Relaxed structures from a DFT study of these cases:
- an O vacancy with added H near the interface of amorphous HfO2 on amorphous In2O3
- an O vacancy near the interface of amorphous HfO2 on amorphous In2O3

They can include metastable forms and reference structures, such as a clean host or a free molecule. Learned potentials proposed many of the starting structures, and made any amorphous part.

A periodic cell (HHf40In52O157, charge +3), relaxed in r2SCAN:
250
Lattice="11 0 0 0 11 0 0 0 26.2338" pbc="T T T"
O 7.753 3.694 0.005
Hf 7.692 8.148 0.216
Hf 5.706 5.412 0.34
O 9.516 7.175 0.263
O 5.798 9.444 0.292
O 10.958 4.591 0.429
In 1.833 5.661 0.486
O 3.972 6.36 0.488
O 1.022 0.858 0.577
In 9.785 0.248 0.664
O 7.685 0.925 0.763
O 2.689 3.673 0.998
O 2.735 9.701 1.106
In 4.194 8.247 1.285
In 5.693 0.324 1.424
In 0.723 2.916 1.417
O 3.755 1.278 1.612
O 6.606 7.074 1.607
O 8.651 9.39 1.639
In 10.756 8.308 1.846
O 9.862 2.006 1.945
O 1.567 7.212 2.003
In 7.872 2.865 2.069
O 5.619 4.545 2.127
In 2.092 0.16 2.462
O 6.087 1.97 2.707
In 4.205 3.048 2.712
O 0.97 4.721 2.916
O 0.202 10.143 3.041
O 8.193 4.667 3.202
O 1.317 1.946 3.31
O 4.317 7.447 3.309
In 7.493 9.222 3.307
O 5.617 10.176 3.277
In 6.34 6.006 3.46
In 10.126 5.351 3.586
In 2.39 6.397 3.706
O 10.031 7.46 3.692
In 10.262 1.476 3.978
O 8.227 1.985 4.157
O 3.52 4.497 4.157
O 7.112 7.621 4.469
O 2.675 10.556 4.503
In 6.338 0.927 4.649
In 1.613 3.578 4.64
O 4.349 1.987 4.697
In 4.255 9.027 4.771
O 10.433 3.458 4.921
In 0.789 9.549 4.988
O 7.908 10.402 4.97
O 2.269 8.024 5.168
In 8.148 3.71 5.362
O 6.341 5.037 5.416
O 1.325 5.589 5.513
In 8.907 7.575 5.567
O 10.736 0.464 5.715
O 9.198 5.552 5.687
In 4.789 3.666 5.867
In 3.227 0.835 6.148
O 5.095 10.641 6.152
O 6.702 2.411 6.335
O 1.893 2.562 6.45
O 10.361 8.871 6.457
O 4.606 7.875 6.598
In 9.009 10.568 6.676
In 10.801 4.838 6.81
In 2.651 6.71 6.872
O 4.139 5.161 7.231
In 5.984 6.31 7.172
O 7.565 7.889 7.156
In 0.356 1.608 7.537
O 4.237 2.264 7.561
O 1.905 10.887 7.619
O 9.83 3.142 7.676
In 5.709 9.35 7.798
In 6.064 1.416 8.075
O 1.509 4.97 8.092
O 7.431 10.768 8.13
O 10.149 0.114 8.412
O 1.601 7.679 8.376
In 2.957 3.604 8.526
O 9.84 6.02 8.49
In 0.457 9.377 8.492
O 7.198 5.121 8.626
In 8.193 7.26 9.06
O 5.948 7.69 9.081
O 4.744 10.861 9.093
O 1.53 2.118 9.376
In 9.07 4.105 9.368
In 0.689 6.168 9.527
In 2.726 0.332 9.597
O 9.652 8.798 9.605
O 6.505 2.136 10.014
In 8.685 10.84 9.986
O 4.079 4.226 10.11
In 6.096 4.255 10.211
O 1.43 9.906 10.385
O 10.759 4.518 10.542
O 9.405 1.794 10.709
O 6.738 9.981 10.96
In 5.483 0.62 11.086
In 0.426 2.611 11.136
In 5.62 7.839 11.102
O 7.995 4.298 11.242
O 3.565 7.287 11.249
O 7.952 7.37 11.188
O 3.531 1.062 11.441
O 0.665 7.032 11.39
O 5.813 5.766 11.693
In 9.87 8.198 11.654
In 2.081 8.583 11.84
O 1.986 4.123 11.924
In 3.751 5.289 11.957
O 9.109 10.198 12.022
In 8.456 2.642 12.412
In 0.3 5.301 12.673
In 7.698 5.887 12.706
O 0.913 1.41 12.874
In 2.939 2.374 13.039
O 10.301 3.542 13.02
O 4.601 3.593 13.125
In 7.319 9.723 13.068
O 6.252 0.578 13.234
O 5.852 8.305 13.151
O 0.265 8.969 13.204
O 9.614 6.721 13.26
O 3.183 9.086 13.532
In 10.392 10.861 13.505
H 5.36 0.635 13.643
O 9.111 1.45 14.036
O 7.237 3.386 14.013
O 4.087 5.991 14.187
O 1.673 3.73 14.449
O 3.709 0.995 14.529
O 0.938 6.304 14.473
O 6.932 5.88 14.623
Hf 0.159 2.555 14.701
Hf 4.478 8.019 14.735
O 8.826 9.339 14.711
Hf 5.465 4.276 14.785
In 2.219 10.419 14.773
Hf 10.594 7.737 14.899
O 0.489 0.477 15.245
Hf 2.496 5.414 15.514
Hf 8.06 2.409 15.643
O 9.682 3.683 15.67
O 1.113 8.77 15.7
O 6.125 8.335 15.801
O 3.691 3.831 15.989
O 5.989 2.514 16.14
O 3.792 9.776 16.111
O 9.356 6.571 16.215
Hf 4.754 0.708 16.259
O 3.298 7.182 16.282
Hf 7.205 6.843 16.43
O 9.091 0.938 16.539
Hf 8.329 10.062 16.596
O 0.837 2.436 16.704
O 5.733 5.383 16.705
O 6.37 10.762 17.073
Hf 9.423 4.813 17.333
O 1.725 5.068 17.338
O 10.2 9.747 17.252
Hf 2.302 8.572 17.37
Hf 0.071 0.723 17.531
O 8.036 3.329 17.513
O 3.549 1.225 17.618
Hf 2.522 3.148 17.693
O 7.969 8.4 17.704
O 1.602 10.439 17.91
Hf 6.234 4.058 18.053
O 0.71 7.491 18.116
O 7.69 5.701 18.238
O 4.416 3.403 18.569
O 10.62 4.504 18.81
O 8.313 10.553 18.824
Hf 10.091 8.584 18.942
O 1.461 1.672 19.033
Hf 6.487 9.809 19.014
O 10.029 1.611 19.076
O 3.255 9.081 19.18
Hf 2.887 0.176 19.441
Hf 1.231 5.852 19.381
O 5.879 7.95 19.358
O 3.168 6.292 19.543
O 2.122 3.918 19.632
O 4.99 10.96 19.724
O 9.047 7.234 19.94
O 6.115 4.552 20.065
Hf 0.202 2.961 20.175
Hf 7.147 6.483 20.225
O 10.478 9.974 20.282
Hf 8.866 0.66 20.451
Hf 4.09 3.7 20.54
Hf 4.028 7.695 20.508
O 7.174 1.872 20.619
O 0.462 7.509 20.573
O 3.621 1.74 20.837
O 7.076 10.261 21.036
O 0.289 4.957 21.18
O 1.918 10.759 21.226
O 8.417 5.172 21.29
O 9.549 2.535 21.382
Hf 5.596 0.83 21.531
O 5.477 6.702 21.474
Hf 0.839 9.127 21.771
Hf 7.443 3.542 21.875
Hf 9.885 6.554 21.859
O 1.066 2.497 22.003
O 3.176 4.751 21.974
O 7.782 7.621 22.015
O 2.759 8.098 22.01
O 5.357 2.899 22.146
O 9.259 0.163 22.391
O 9.996 8.553 22.637
O 4.239 10.925 22.701
Hf 2.458 1.102 22.833
Hf 8.005 9.588 22.881
Hf 1.306 4.466 23.022
O 6.428 4.834 23.193
O 0.681 6.513 23.15
Hf 10.199 1.809 23.321
Hf 6.432 6.856 23.375
O 6.747 0.38 23.523
O 8.188 2.844 23.569
Hf 4.417 4.432 23.626
O 6.123 8.88 23.63
O 0.785 0.617 23.822
O 2.971 2.854 23.815
O 1.152 9.07 23.827
O 9.257 6.287 23.898
O 4.507 6.481 23.895
O 10.747 3.682 24.015
Hf 2.597 7.342 23.991
O 2.48 5.249 24.516
Hf 4.999 10.332 24.533
Hf 10.451 7.902 24.687
O 3.12 0.462 24.845
O 8.55 9.023 24.781
O 3.502 8.928 24.945
O 9.322 1.165 25.058
Hf 7.386 1.801 25.124
In 9.381 4.764 25.342
O 6.888 6.581 25.37
O 4.993 3.862 25.487
O 5.457 1.115 25.618
O 1.254 7.369 25.592
Hf 1.744 10.143 25.556
In 3.534 2.259 25.887
O 10.85 9.52 26.227

A periodic cell (HHf40In52O157, charge +3), relaxed in r2SCAN:
250
Lattice="11 0 0 0 11 0 0 0 26.2338" pbc="T T T"
Hf 7.703 8.19 0.206
O 5.839 9.501 0.243
Hf 5.618 5.481 0.329
O 9.516 7.19 0.258
O 10.972 4.599 0.413
In 1.816 5.697 0.525
O 3.919 6.449 0.513
O 1.055 0.849 0.572
In 9.814 0.261 0.652
O 7.706 0.926 0.754
O 2.699 3.696 0.996
O 2.795 9.679 1.135
In 5.706 0.359 1.401
In 0.738 2.928 1.422
In 4.334 8.295 1.389
O 3.759 1.289 1.597
O 6.503 7.21 1.629
O 8.659 9.392 1.645
O 9.882 2.01 1.928
In 10.722 8.325 1.872
In 7.891 2.872 2.052
O 5.589 4.598 2.101
O 1.495 7.207 2.052
In 2.112 0.155 2.471
O 6.083 2.006 2.685
In 4.196 3.066 2.7
O 0.952 4.705 2.913
O 0.201 10.156 3.042
O 8.175 4.683 3.177
O 5.587 10.147 3.21
O 1.324 1.938 3.306
In 7.469 9.199 3.296
O 4.294 7.427 3.376
In 6.316 6.013 3.466
In 10.115 5.352 3.593
In 2.363 6.4 3.733
O 9.976 7.46 3.698
In 10.26 1.461 3.964
O 8.224 1.98 4.118
O 3.499 4.492 4.155
O 7.081 7.62 4.484
O 2.666 10.538 4.503
In 6.319 0.924 4.62
In 1.595 3.568 4.643
O 4.331 1.973 4.672
In 4.232 9.011 4.821
O 10.414 3.441 4.908
O 7.881 10.408 4.937
In 0.771 9.548 4.997
O 2.238 8.018 5.207
In 8.125 3.696 5.339
O 6.321 5.027 5.41
O 1.288 5.575 5.514
In 8.877 7.549 5.582
O 10.715 0.444 5.704
O 9.179 5.527 5.674
In 4.768 3.655 5.854
In 3.211 0.824 6.141
O 5.084 10.623 6.142
O 6.679 2.392 6.29
O 1.862 2.538 6.445
O 10.338 8.849 6.45
O 4.574 7.864 6.639
In 8.983 10.545 6.651
In 10.766 4.794 6.815
In 2.614 6.684 6.898
O 4.11 5.142 7.219
In 5.952 6.291 7.187
O 7.541 7.862 7.167
In 0.339 1.571 7.543
O 4.212 2.257 7.533
O 1.89 10.861 7.608
O 9.803 3.091 7.666
In 5.694 9.324 7.837
In 6.041 1.392 8.029
O 1.484 4.946 8.087
O 7.413 10.746 8.098
O 10.13 0.063 8.392
O 1.58 7.645 8.422
In 2.926 3.574 8.524
O 9.807 5.951 8.476
In 0.429 9.34 8.488
O 7.186 5.097 8.616
In 8.171 7.189 9.064
O 5.928 7.643 9.101
O 4.738 10.862 9.075
O 1.504 2.091 9.382
In 9.029 3.994 9.39
In 0.627 6.119 9.53
In 2.725 0.312 9.587
O 9.63 8.732 9.605
O 6.479 2.173 9.91
In 8.665 10.79 9.952
O 4.06 4.256 10.078
In 6.077 4.272 10.203
O 1.401 9.904 10.369
O 10.721 4.478 10.54
O 9.368 1.761 10.653
O 6.714 9.933 10.898
In 5.519 0.678 11.086
In 0.355 2.561 11.145
In 5.706 7.853 11.15
O 7.937 7.26 11.203
O 7.947 4.187 11.256
O 3.538 1.049 11.412
O 0.635 6.984 11.402
O 3.626 7.326 11.354
O 5.806 5.759 11.739
In 9.807 8.139 11.668
In 2.033 8.55 11.779
O 1.976 4.09 11.893
In 3.729 5.28 11.918
O 9.142 10.175 11.979
In 8.262 2.444 12.381
In 0.27 5.235 12.683
O 6.712 0.969 12.844
In 7.711 5.732 12.768
O 0.899 1.365 12.879
In 2.946 2.367 12.981
O 10.249 3.472 12.986
In 7.308 9.965 13.022
O 4.619 3.581 13.127
O 5.82 8.554 13.198
O 0.204 8.932 13.21
O 9.582 6.655 13.284
O 3.039 9.03 13.533
In 10.367 10.849 13.501
O 9.139 1.484 14.089
O 7.342 3.69 14.057
O 3.992 5.957 14.116
O 1.643 3.76 14.411
O 3.535 1.044 14.541
O 0.904 6.303 14.477
Hf 4.385 7.945 14.544
O 6.734 6.148 14.6
Hf 0.151 2.543 14.674
O 8.786 9.418 14.741
Hf 5.44 4.332 14.768
In 2.155 10.43 14.752
Hf 10.579 7.735 14.872
O 0.431 0.465 15.267
Hf 2.446 5.397 15.505
Hf 8.088 2.493 15.594
O 9.743 3.739 15.685
O 1.057 8.777 15.73
O 5.869 8.315 15.926
O 6.013 2.495 16.021
O 3.697 3.841 15.978
Hf 4.714 0.787 16.138
O 3.75 9.81 16.063
O 9.31 6.599 16.228
O 3.269 7.181 16.202
H 5.85 9.2 16.365
Hf 7.204 6.869 16.465
O 9.13 1.053 16.583
Hf 8.412 10.185 16.63
O 0.898 2.444 16.678
O 5.757 5.377 16.717
O 6.297 10.671 16.915
Hf 9.448 4.84 17.343
Hf 2.372 8.61 17.314
O 1.748 5.069 17.356
O 10.204 9.784 17.363
Hf 0.118 0.769 17.541
O 8.041 3.375 17.491
O 3.581 1.241 17.589
O 7.8 8.502 17.619
Hf 2.561 3.15 17.69
O 1.612 10.439 17.94
Hf 6.265 4.095 18.09
O 0.815 7.487 18.131
O 7.704 5.75 18.242
O 4.459 3.408 18.573
O 10.648 4.535 18.82
O 8.223 10.721 18.771
O 1.498 1.695 19.025
Hf 10.267 8.577 19.012
Hf 6.487 9.835 19.001
O 10.07 1.642 19.085
O 3.325 9.084 19.149
Hf 2.925 0.192 19.424
Hf 1.297 5.858 19.385
O 5.903 7.972 19.396
O 2.157 3.927 19.635
O 3.239 6.27 19.588
O 5.018 0.015 19.699
O 9.076 7.301 19.907
O 6.137 4.604 20.082
Hf 0.234 2.99 20.18
Hf 7.174 6.532 20.252
O 10.484 10.018 20.317
Hf 8.874 0.704 20.436
Hf 4.11 3.732 20.544
Hf 4.058 7.717 20.53
O 7.189 1.916 20.618
O 0.51 7.564 20.585
O 3.644 1.768 20.837
O 7.092 10.275 21.017
O 0.331 4.999 21.179
O 1.963 10.769 21.206
O 8.458 5.205 21.279
O 9.57 2.57 21.374
Hf 5.617 0.861 21.526
O 5.507 6.738 21.515
Hf 0.879 9.176 21.823
Hf 7.474 3.575 21.875
Hf 9.914 6.589 21.871
O 1.096 2.532 21.996
O 3.2 4.775 21.987
O 7.821 7.641 22.011
O 2.782 8.111 22.034
O 5.378 2.931 22.146
O 9.25 0.201 22.38
O 10.022 8.587 22.653
O 4.259 10.947 22.688
Hf 2.483 1.123 22.825
Hf 8.019 9.623 22.87
Hf 1.326 4.491 23.033
O 6.465 4.852 23.199
O 0.677 6.532 23.177
Hf 10.218 1.826 23.308
Hf 6.49 6.868 23.405
O 6.762 0.391 23.503
O 8.206 2.852 23.557
Hf 4.446 4.447 23.626
O 6.146 8.89 23.621
O 0.791 0.608 23.746
O 2.992 2.869 23.82
O 9.239 6.313 23.89
O 1.184 9.077 23.855
O 10.758 3.702 24.003
O 4.564 6.483 23.956
Hf 2.636 7.353 24.022
O 2.501 5.27 24.519
Hf 5.021 10.351 24.524
Hf 10.47 7.922 24.7
O 3.121 0.465 24.842
O 8.559 9.046 24.779
O 3.539 8.947 24.932
O 9.352 1.168 25.043
Hf 7.417 1.815 25.122
In 9.39 4.78 25.335
O 6.91 6.585 25.414
O 4.989 3.899 25.5
O 5.47 1.155 25.593
O 1.279 7.397 25.607
Hf 1.796 10.117 25.604
In 3.535 2.271 25.882
O 7.803 3.661 26.218
O 10.87 9.525 26.231

A periodic cell (HHf40In52O157, charge +3), relaxed in r2SCAN:
250
Lattice="11 0 0 0 11 0 0 0 26.2338" pbc="T T T"
Hf 7.692 8.166 0.204
Hf 5.655 5.444 0.328
O 9.508 7.182 0.258
O 5.81 9.475 0.266
O 10.954 4.599 0.421
In 1.816 5.681 0.497
O 3.937 6.399 0.494
O 1.032 0.855 0.572
In 9.792 0.255 0.654
O 7.687 0.926 0.757
O 2.687 3.686 0.994
O 2.755 9.691 1.113
In 4.256 8.271 1.318
In 5.691 0.345 1.406
In 0.724 2.923 1.411
O 3.75 1.286 1.601
O 6.541 7.147 1.61
O 8.651 9.393 1.635
In 10.735 8.32 1.849
O 9.867 2.012 1.927
In 7.877 2.873 2.05
O 1.523 7.212 2.021
O 5.597 4.577 2.112
In 2.094 0.161 2.456
O 6.077 1.998 2.685
In 4.191 3.064 2.697
O 0.957 4.718 2.912
O 0.195 10.155 3.037
O 8.179 4.683 3.184
O 5.602 10.175 3.247
O 1.315 1.947 3.303
O 4.301 7.445 3.331
In 7.479 9.221 3.294
In 6.315 6.025 3.454
In 10.117 5.361 3.58
In 2.372 6.405 3.711
O 10.003 7.468 3.69
In 10.258 1.474 3.962
O 8.223 1.986 4.121
O 3.503 4.505 4.151
O 7.093 7.632 4.47
O 2.67 10.554 4.497
In 6.325 0.936 4.616
In 1.595 3.58 4.635
O 4.334 1.991 4.675
In 4.243 9.03 4.781
O 10.414 3.457 4.911
In 0.779 9.554 4.984
O 7.892 10.412 4.95
O 2.254 8.027 5.179
In 8.134 3.718 5.323
O 6.325 5.048 5.405
O 1.303 5.589 5.512
In 8.889 7.573 5.565
O 10.726 0.464 5.703
O 9.185 5.551 5.68
In 4.77 3.676 5.845
In 3.215 0.841 6.134
O 5.094 10.652 6.143
O 6.689 2.421 6.283
O 1.876 2.558 6.438
O 10.349 8.869 6.448
O 4.596 7.878 6.603
In 9 10.567 6.654
In 10.78 4.831 6.814
In 2.636 6.704 6.874
O 4.13 5.163 7.228
In 5.974 6.307 7.174
O 7.554 7.884 7.157
In 0.348 1.605 7.532
O 4.224 2.276 7.533
O 1.892 10.883 7.607
O 9.824 3.131 7.679
In 5.71 9.342 7.793
In 6.056 1.411 8.003
O 1.5 4.962 8.089
O 7.424 10.767 8.107
O 10.143 0.102 8.394
O 1.591 7.67 8.381
In 2.953 3.602 8.528
O 9.829 5.999 8.495
In 0.444 9.364 8.479
O 7.202 5.131 8.633
In 8.185 7.242 9.063
O 5.943 7.687 9.088
O 4.723 10.863 9.051
O 1.522 2.116 9.375
In 9.06 4.06 9.388
In 0.676 6.156 9.528
In 2.704 0.323 9.587
O 9.643 8.784 9.595
O 6.498 2.162 9.911
In 8.686 10.845 9.958
O 4.074 4.235 10.111
In 6.09 4.265 10.201
O 1.415 9.896 10.378
O 10.75 4.515 10.55
O 9.401 1.808 10.675
O 6.727 9.985 10.925
In 5.476 0.648 10.987
In 0.417 2.607 11.143
In 5.627 7.851 11.116
O 7.949 7.377 11.202
O 7.971 4.248 11.266
O 3.575 7.291 11.271
O 3.533 1.054 11.422
O 0.667 7.024 11.392
In 9.876 8.199 11.646
O 5.818 5.777 11.704
In 2.077 8.582 11.836
O 1.991 4.113 11.922
In 3.755 5.287 11.964
O 9.145 10.223 11.987
In 8.418 2.554 12.416
In 0.301 5.286 12.676
In 7.725 5.858 12.691
O 6.652 0.897 12.844
O 0.914 1.409 12.881
In 2.946 2.358 13.034
O 10.276 3.536 13.018
In 7.346 9.784 13.004
O 4.613 3.576 13.129
O 5.827 8.436 13.154
O 0.25 8.966 13.207
O 9.62 6.718 13.257
H 6.229 1.519 13.46
O 3.149 9.088 13.539
In 10.387 10.856 13.53
O 9.167 1.482 14.094
O 7.197 3.311 14.053
O 4.098 5.997 14.189
O 1.665 3.753 14.443
O 0.948 6.314 14.468
O 3.662 1.031 14.572
O 6.952 5.856 14.61
Hf 0.157 2.563 14.7
Hf 4.463 8.04 14.736
O 8.797 9.404 14.681
Hf 5.463 4.282 14.799
In 2.215 10.435 14.78
Hf 10.611 7.731 14.891
O 0.485 0.482 15.262
Hf 2.499 5.414 15.515
Hf 8.095 2.432 15.699
O 9.693 3.716 15.69
O 1.114 8.774 15.704
O 6.113 8.316 15.797
O 3.695 3.833 15.988
O 3.794 9.775 16.11
O 6.002 2.507 16.182
O 9.361 6.593 16.213
Hf 4.739 0.717 16.257
O 3.295 7.187 16.281
Hf 7.205 6.841 16.419
O 9.085 0.941 16.581
Hf 8.328 10.064 16.594
O 0.836 2.443 16.707
O 5.74 5.378 16.701
O 6.369 10.757 17.058
O 10.2 9.743 17.244
O 1.73 5.072 17.341
Hf 9.431 4.845 17.352
Hf 2.302 8.573 17.374
Hf 0.076 0.726 17.533
O 3.548 1.23 17.63
O 8.059 3.349 17.554
Hf 2.519 3.15 17.698
O 7.957 8.403 17.692
O 1.603 10.439 17.913
Hf 6.236 4.059 18.06
O 0.712 7.492 18.122
O 7.684 5.717 18.236
O 4.414 3.415 18.57
O 10.627 4.516 18.821
O 8.317 10.54 18.828
Hf 10.092 8.594 18.941
O 1.462 1.676 19.035
Hf 6.485 9.81 19.005
O 10.034 1.613 19.08
O 3.255 9.08 19.185
Hf 2.888 0.177 19.443
Hf 1.238 5.858 19.39
O 5.878 7.955 19.366
O 2.122 3.921 19.636
O 3.177 6.29 19.551
O 4.991 10.963 19.718
O 9.052 7.236 19.933
O 6.117 4.559 20.068
Hf 0.204 2.965 20.178
Hf 7.148 6.491 20.225
O 10.484 9.979 20.282
Hf 8.864 0.665 20.446
Hf 4.088 3.706 20.541
Hf 4.033 7.697 20.516
O 7.173 1.877 20.609
O 0.467 7.512 20.58
O 3.622 1.745 20.834
O 7.073 10.266 21.031
O 0.294 4.964 21.187
O 1.921 10.761 21.227
O 8.418 5.178 21.289
O 9.547 2.543 21.378
Hf 5.596 0.833 21.525
O 5.482 6.704 21.486
Hf 0.842 9.132 21.775
Hf 7.446 3.545 21.868
Hf 9.886 6.56 21.859
O 1.067 2.502 22.003
O 3.177 4.758 21.977
O 7.786 7.628 22.007
O 2.762 8.093 22.018
O 5.358 2.904 22.142
O 9.258 0.168 22.383
O 9.998 8.56 22.638
O 4.239 10.929 22.694
Hf 2.457 1.103 22.833
Hf 8.002 9.596 22.873
Hf 1.305 4.472 23.028
O 6.435 4.831 23.197
O 0.667 6.515 23.168
Hf 10.201 1.812 23.315
Hf 6.453 6.851 23.38
O 6.748 0.378 23.513
O 8.189 2.841 23.558
Hf 4.421 4.435 23.622
O 6.128 8.876 23.63
O 0.783 0.618 23.812
O 2.97 2.858 23.815
O 1.157 9.072 23.827
O 9.234 6.298 23.893
O 4.526 6.478 23.918
O 10.743 3.686 24.012
Hf 2.607 7.344 23.999
O 2.481 5.257 24.517
Hf 5.003 10.338 24.526
Hf 10.453 7.908 24.684
O 3.119 0.46 24.843
O 8.551 9.034 24.777
O 3.511 8.934 24.934
O 9.325 1.162 25.048
Hf 7.392 1.804 25.117
In 9.376 4.771 25.335
O 6.891 6.581 25.386
O 4.979 3.879 25.493
O 5.455 1.135 25.601
O 1.259 7.388 25.595
Hf 1.758 10.129 25.565
In 3.525 2.263 25.88
O 7.767 3.679 26.223
O 10.852 9.523 26.224

A periodic cell (HHf40In52O157, charge +3), relaxed in r2SCAN:
250
Lattice="11 0 0 0 11 0 0 0 26.2338" pbc="T T T"
O 9.508 7.175 0.249
Hf 7.694 8.173 0.206
Hf 5.653 5.452 0.335
O 5.816 9.478 0.254
O 10.973 4.593 0.414
In 1.826 5.685 0.497
O 3.941 6.413 0.493
O 1.038 0.846 0.573
In 9.801 0.257 0.651
O 7.695 0.927 0.752
O 2.695 3.688 0.991
O 2.772 9.681 1.113
In 5.699 0.342 1.407
In 0.734 2.921 1.422
In 4.285 8.272 1.354
O 3.754 1.281 1.599
O 6.534 7.157 1.616
O 8.653 9.386 1.635
O 9.875 2.006 1.932
In 10.734 8.311 1.858
O 1.521 7.199 2.027
In 7.885 2.865 2.06
O 5.597 4.573 2.109
In 2.104 0.146 2.465
O 6.083 1.988 2.69
In 4.197 3.051 2.707
O 0.959 4.699 2.917
O 0.205 10.137 3.037
O 8.181 4.674 3.182
O 5.6 10.15 3.229
O 1.322 1.931 3.304
O 4.303 7.425 3.349
In 7.481 9.2 3.298
In 6.324 6.004 3.464
In 10.12 5.34 3.593
In 2.37 6.387 3.72
O 9.991 7.448 3.687
In 10.26 1.458 3.969
O 8.225 1.977 4.126
O 3.505 4.485 4.155
O 7.092 7.614 4.477
O 2.673 10.533 4.5
In 6.326 0.916 4.628
In 1.601 3.558 4.645
O 4.337 1.968 4.679
In 4.244 9.006 4.807
O 10.42 3.436 4.912
O 7.899 10.404 4.938
In 0.782 9.537 4.992
O 2.253 8.005 5.19
In 8.132 3.693 5.346
O 6.328 5.023 5.409
O 1.302 5.566 5.516
In 8.889 7.546 5.574
O 10.727 0.439 5.704
O 9.19 5.525 5.68
In 4.776 3.649 5.859
In 3.22 0.815 6.145
O 5.093 10.617 6.145
O 6.688 2.39 6.298
O 1.872 2.53 6.447
O 10.351 8.84 6.444
O 4.588 7.859 6.628
In 8.999 10.535 6.652
In 10.783 4.797 6.818
In 2.632 6.678 6.888
O 4.123 5.137 7.225
In 5.965 6.288 7.185
O 7.555 7.86 7.163
In 0.351 1.564 7.547
O 4.223 2.25 7.539
O 1.904 10.854 7.616
O 9.822 3.093 7.674
In 5.704 9.319 7.835
In 6.053 1.385 8.035
O 1.496 4.935 8.096
O 7.426 10.738 8.095
O 10.146 0.053 8.392
O 1.586 7.635 8.399
In 2.939 3.566 8.533
O 9.829 5.957 8.486
In 0.453 9.336 8.498
O 7.194 5.097 8.611
In 8.184 7.196 9.063
O 5.945 7.64 9.101
O 4.749 10.853 9.08
O 1.518 2.076 9.39
In 9.05 4.027 9.377
In 0.66 6.122 9.54
In 2.735 0.295 9.601
O 9.651 8.729 9.607
O 6.491 2.157 9.922
In 8.68 10.765 9.953
O 4.067 4.237 10.095
In 6.084 4.259 10.196
O 1.434 9.872 10.387
O 10.738 4.478 10.55
O 9.403 1.715 10.669
O 6.736 9.922 10.883
In 5.531 0.655 11.087
In 0.369 2.553 11.144
O 7.968 4.167 11.228
O 7.964 7.254 11.199
In 5.693 7.825 11.15
O 3.612 7.291 11.274
O 3.552 1.032 11.427
O 0.665 6.979 11.415
O 5.821 5.739 11.74
In 9.845 8.131 11.668
In 2.081 8.541 11.834
O 1.981 4.066 11.905
In 3.732 5.286 11.93
O 9.162 10.157 11.989
In 8.277 2.403 12.344
In 0.28 5.217 12.69
In 7.741 5.718 12.734
O 6.74 0.938 12.844
O 0.893 1.365 12.907
In 2.948 2.345 12.993
O 10.226 3.446 12.986
In 7.317 9.917 13.003
O 4.577 3.606 13.134
O 5.836 8.51 13.176
O 0.248 8.944 13.223
O 9.61 6.65 13.283
In 10.374 10.839 13.518
O 3.126 9.046 13.559
O 7.305 3.667 13.949
O 9.118 1.444 14.172
O 4.062 6.029 14.178
O 1.618 3.802 14.427
O 0.94 6.334 14.45
O 3.515 1.042 14.575
O 6.84 6.046 14.609
Hf 0.157 2.559 14.681
Hf 4.511 8.07 14.727
O 8.829 9.405 14.717
Hf 5.41 4.375 14.753
In 2.159 10.408 14.762
Hf 10.596 7.733 14.876
O 0.417 0.475 15.304
Hf 8.016 2.568 15.472
Hf 2.471 5.459 15.5
O 9.709 3.736 15.661
O 1.084 8.775 15.746
O 6.141 8.413 15.869
O 5.97 2.529 15.963
O 3.675 3.879 15.978
O 3.786 9.789 16.078
Hf 4.723 0.757 16.171
O 9.343 6.599 16.221
O 3.327 7.199 16.284
Hf 7.184 6.875 16.424
Hf 8.266 10.041 16.587
O 8.962 1.08 16.708
O 0.873 2.462 16.689
O 5.722 5.417 16.714
O 6.337 10.805 17.033
Hf 9.42 4.847 17.325
O 1.721 5.103 17.336
O 10.156 9.863 17.291
O 7.99 3.369 17.429
Hf 2.352 8.58 17.364
Hf 0.174 0.734 17.535
O 3.571 1.252 17.596
H 8.728 1.368 17.614
Hf 2.545 3.187 17.665
O 8.014 8.444 17.721
O 1.639 10.44 17.93
Hf 6.236 4.117 18.071
O 0.733 7.521 18.118
O 7.694 5.73 18.246
O 4.435 3.42 18.562
O 10.617 4.524 18.8
O 8.215 10.7 18.785
Hf 10.122 8.595 18.919
O 10.023 1.633 19.029
O 1.473 1.687 19.029
Hf 6.442 9.871 19.007
O 3.327 9.118 19.165
Hf 2.921 0.21 19.445
Hf 1.242 5.874 19.374
O 5.905 7.984 19.361
O 3.175 6.33 19.53
O 2.135 3.941 19.614
O 5.002 0.033 19.743
O 9.066 7.263 19.933
O 6.114 4.594 20.073
Hf 0.211 2.985 20.161
Hf 7.16 6.527 20.233
O 10.442 9.999 20.265
Hf 8.871 0.674 20.452
Hf 4.089 3.717 20.537
Hf 4.041 7.72 20.512
O 7.183 1.905 20.624
O 0.476 7.542 20.571
O 3.612 1.772 20.851
O 7.087 10.281 21.027
O 0.302 4.978 21.164
O 1.919 10.774 21.203
O 8.433 5.192 21.278
O 9.57 2.536 21.357
O 5.487 6.737 21.484
Hf 5.62 0.862 21.566
Hf 0.841 9.155 21.776
Hf 7.448 3.573 21.872
Hf 9.896 6.576 21.854
O 1.078 2.526 21.987
O 3.185 4.779 21.965
O 7.795 7.637 22.011
O 2.762 8.117 22.006
O 5.361 2.927 22.148
O 9.258 0.179 22.39
O 10.001 8.576 22.635
O 4.235 10.941 22.691
Hf 2.461 1.12 22.826
Hf 8.009 9.606 22.872
Hf 1.31 4.484 23.017
O 0.678 6.527 23.149
O 6.438 4.854 23.19
Hf 10.206 1.827 23.312
Hf 6.451 6.871 23.387
O 6.742 0.4 23.496
O 8.193 2.847 23.547
Hf 4.421 4.45 23.621
O 6.131 8.896 23.621
O 0.782 0.629 23.787
O 2.975 2.869 23.809
O 1.158 9.083 23.825
O 9.248 6.309 23.889
O 4.525 6.494 23.91
O 10.743 3.705 23.997
Hf 2.606 7.356 23.99
O 2.487 5.266 24.506
Hf 5 10.346 24.528
Hf 10.456 7.92 24.684
O 3.115 0.471 24.843
O 8.55 9.041 24.777
O 3.513 8.947 24.918
O 9.333 1.177 25.047
Hf 7.401 1.826 25.125
In 9.389 4.794 25.346
O 6.891 6.587 25.387
O 4.988 3.889 25.485
O 5.463 1.143 25.599
O 1.263 7.391 25.588
Hf 1.769 10.127 25.577
In 3.534 2.269 25.881
O 7.783 3.68 26.221
O 10.856 9.52 26.223
